Relaxed structures from a DFT study of a vacancy of Si next to interstitial H in SiO2 (P3221)

They can include metastable forms, forms that only their symmetry keeps from distorting, and reference structures, such as a clean host or a free molecule. Many lattices were held, and may come from another functional. Learned potentials proposed many of the starting structures, and made any amorphous part.

A supercell with the defect (1 H, 96 O and 47 Si atoms, charge -1), relaxed in r2SCAN:
144
Lattice="-12.2981 4.2602 0 -2.4596 -12.7805 0 7.3788 4.2602 10.8321" pbc="T T T"
Si -8.576 -6.318 0.006
Si -1.189 -2.077 0.002
Si -10.944 -1.888 0.038
Si -8.62 2.275 0.106
O -11.915 -5.908 0.382
O -4.545 -10.567 0.51
O -7.065 -6.092 0.551
O -2.147 -5.94 0.634
O -4.611 -1.715 0.607
O -12.013 2.374 0.627
O -9.476 -1.673 0.67
O -7.144 2.523 0.722
O -1.986 -11.712 0.761
O -4.588 -6.781 1.115
O -9.533 -6.73 1.226
O -2.181 -2.575 1.177
O -7.042 -2.519 1.166
O -11.956 -2.327 1.213
O -9.568 1.6 1.233
O -4.627 1.789 1.194
Si -3.381 -11.089 1.508
Si -11.106 -6.385 1.63
Si -6.068 -6.564 1.723
Si -1.149 -6.438 1.803
Si -8.501 -2.266 1.814
Si -3.638 -2.25 1.785
Si -11.028 1.952 1.843
Si -6.088 2.018 1.845
O -6.566 -7.954 2.381
O -11.608 -7.753 2.393
O -9.042 -3.654 2.414
O -4.217 -3.605 2.425
O -1.475 0.458 2.436
O -1.62 -7.819 2.451
O -6.584 0.623 2.488
O -3.112 -9.892 2.584
O 0.689 -3.605 2.592
O -6.053 -5.433 2.879
O -11.015 -5.309 2.89
O -3.534 -1.1 2.913
O 1.396 -1.129 2.928
O -1.171 -5.357 3.007
O -8.43 -1.18 3.005
O -5.996 3.124 3.02
Si -2.526 -8.658 3.464
Si -9.961 4.29 3.549
Si -7.482 -8.504 3.596
Si -5.094 -4.335 3.562
Si -10.027 -4.248 3.56
Si -7.507 -0.029 3.646
Si -2.534 -0.016 3.576
Si -0.26 -4.249 3.726
O -3.4 1.239 4.111
O -3.608 -7.669 4.216
O -8.353 -7.323 4.246
O -10.853 -3.027 4.231
O -6.019 -3.249 4.312
O -8.45 1.087 4.314
O -1.249 -3.173 4.412
O 1.334 1.013 4.352
O -4.09 -5.074 4.587
O -8.938 3.642 4.636
O -1.619 -9.221 4.676
O -9.119 -4.881 4.749
O -6.564 -0.696 4.773
O -4.07 3.674 4.754
O 0.682 -4.874 4.882
O -1.84 -0.685 4.879
Si -3.637 -6.446 5.309
Si -8.512 -6.217 5.407
Si -6.136 -2.1 5.443
Si 1.328 2.22 5.416
Si -8.545 2.28 5.402
Si -3.567 2.263 5.353
Si 1.298 -6.251 5.456
Si -1.36 -2.063 5.583
O -2.172 -6.206 5.957
O 2.808 2.456 6.011
O -7.092 -5.881 6.103
O -4.71 -1.888 6.138
O -7.121 2.475 6.132
O -2.142 2.491 6.07
O 0.097 -1.781 6.205
O -9.599 -1.677 6.191
O -4.631 1.698 6.426
O 2.637 -2.388 6.492
O 0.293 -6.874 6.562
O -4.653 -6.701 6.552
O -7.185 -2.578 6.563
O 0.336 1.868 6.644
O -7.039 5.978 6.554
O -2.352 -2.597 6.765
Si -1.168 -6.582 7.172
Si -6.031 1.937 7.203
Si 3.791 1.936 7.181
Si -6.079 -6.389 7.263
Si -8.567 -2.23 7.316
Si 1.232 -2.235 7.255
Si -1.14 2.063 7.263
Si -3.795 -2.195 7.426
O 3.241 0.556 7.813
O -1.688 -7.915 7.908
O 3.171 -7.876 7.934
O 0.819 -3.641 7.923
O -6.497 0.56 7.882
O -1.591 0.687 7.947
O -4.133 4.988 7.873
O -1.087 -5.399 8.274
O -3.623 -0.866 8.29
O -5.857 3.07 8.346
O -4.504 -3.274 8.395
O 1.332 -1.12 8.419
O 3.834 3.033 8.361
O -1.163 3.213 8.405
O 3.956 -5.41 8.482
O -6.043 -5.295 8.461
Si 2.249 -8.587 9.047
Si -0.152 -4.313 9.024
Si 2.298 0.018 9.018
Si -5.034 4.281 9.007
Si -7.377 -0.008 9.145
Si -2.596 0.078 9.065
Si -0.205 4.326 9.07
Si -5.398 -4.145 9.435
O 3.91 -3.054 9.597
O 1.394 1.216 9.62
O -6.069 5.347 9.645
O 1.219 -7.524 9.69
O -1.129 -3.233 9.715
O -3.474 1.25 9.726
O -1.101 5.53 9.672
O 0.809 -4.984 10.147
O -6.74 -3.353 10.127
O -1.676 -0.684 10.141
O 3.22 -0.585 10.2
O 5.628 3.566 10.223
O -4.071 3.749 10.194
O 0.696 3.68 10.249
O -6.537 -0.445 10.404
O -4.393 -4.858 10.479
H -5.665 -0.983 10.726
Si 1.302 -6.368 10.817
Si 3.796 -1.98 10.791
Si 1.298 2.295 10.82
